Relaxed structures: Fd-3m HfW2(100) on Fm-3m Co(100)

1 cell of HfW2(100) on 5 of Co(100), with [01-1] along [01-3]; the film is strained by +3.6% and +3.6% in the plane and −3.1% along its normal. The learned potential PET-MAD placed the film on the substrate, for up to three pairs of terminations. DFT then relaxed up to 6 Å on each side of the interface, with the rest of the substrate held and the rest of the film rigid, and the same atoms of each slab alone.

The interface (35 Co, 7 Hf and 14 W atoms), relaxed in r2SCAN+rVV10:
56
Lattice="2.4765 4.953 0 -4.953 2.4765 0 0 0 38.4" pbc="T T F"
Co 0 0 7.448
Co -2.477 2.477 7.448
Co 0 2.477 7.448
Co -2.477 4.953 7.448
Co 0 4.953 7.448
Co -1.238 1.238 9.199
Co -3.715 3.715 9.199
Co -1.238 3.715 9.199
Co 1.238 3.715 9.199
Co -1.238 6.191 9.199
Co 0 0 10.95
Co -2.477 2.477 10.95
Co 0 2.477 10.95
Co -2.477 4.953 10.95
Co 0 4.953 10.95
Co -1.238 1.238 12.701
Co -3.715 3.715 12.701
Co -1.238 3.715 12.701
Co 1.238 3.715 12.701
Co -1.238 6.191 12.701
Co -2.486 2.469 14.449
Co -0.001 2.476 14.439
Co -2.468 4.958 14.449
Co -0.01 4.959 14.457
Co -2.469 7.421 14.457
Co -1.249 1.256 16.151
Co -3.712 3.691 16.169
Co -1.244 3.735 16.171
Co 1.245 3.694 16.152
Co -1.24 6.189 16.294
Co -0.063 0.07 17.881
Co -0.001 2.473 17.897
Co 0.059 4.88 17.882
Co -2.351 2.545 17.971
Co -2.606 4.878 17.966
Hf -1.247 6.187 19.645
W -0.686 1.279 20.059
W 0.663 3.665 20.059
Hf -2.488 3.71 21.11
W 0.014 5.546 22.028
W -2.514 6.826 22.028
Hf -0.012 2.471 22.881
W -3.106 2.475 23.826
W -1.871 4.943 23.826
Hf 1.226 4.947 24.729
W -1.25 3.09 25.644
W -3.727 4.328 25.646
Hf -1.249 6.185 26.576
W -0.63 1.23 27.497
W 0.609 3.708 27.499
Hf -2.485 3.708 28.405
W -0.001 5.564 29.34
W -2.487 6.809 29.341
Hf -0.005 2.474 30.16
W -3.058 2.572 30.965
W -1.916 4.858 30.967

The strained slab of Fd-3m HfW2(100) alone (7 Hf and 14 W atoms), relaxed in r2SCAN+rVV10:
21
Lattice="2.4765 4.953 0 -4.953 2.4765 0 0 0 25.6" pbc="T T F"
Hf -1.252 6.187 7.078
W -0.604 1.289 7.845
W 0.578 3.654 7.846
Hf -2.49 3.71 8.695
W -0.009 5.565 9.523
W -2.494 6.808 9.524
Hf -0.014 2.471 10.461
W -3.114 2.462 11.385
W -1.866 4.957 11.385
Hf 1.225 4.947 12.285
W -1.251 3.091 13.199
W -3.728 4.329 13.201
Hf -1.25 6.186 14.132
W -0.631 1.23 15.052
W 0.608 3.709 15.055
Hf -2.486 3.709 15.96
W -0.002 5.565 16.895
W -2.488 6.81 16.897
Hf -0.006 2.475 17.715
W -3.059 2.573 18.52
W -1.918 4.859 18.523

The strained slab of Fd-3m HfW2(100) alone (7 Hf and 14 W atoms), relaxed in r2SCAN+rVV10:
21
Lattice="2.4765 4.953 0 -4.953 2.4765 0 0 0 25.6" pbc="T T F"
W -3.122 3.623 7.087
W -1.796 6.274 7.088
Hf -1.221 1.234 7.877
W 1.255 3.091 8.72
W -1.221 4.329 8.72
Hf -3.698 2.471 9.676
W -0.604 2.468 10.566
W 0.637 4.951 10.566
Hf -2.46 4.947 11.502
W 0.017 0.614 12.395
W -2.46 1.852 12.397
Hf 0.017 3.708 13.312
W -3.079 3.706 14.234
W -1.839 6.186 14.232
Hf -1.22 1.231 15.155
W 1.256 3.091 16.06
W -1.217 4.328 16.063
Hf -3.693 2.47 16.96
W -0.619 2.439 17.8
W 0.657 4.986 17.8
Hf -2.459 4.949 18.524
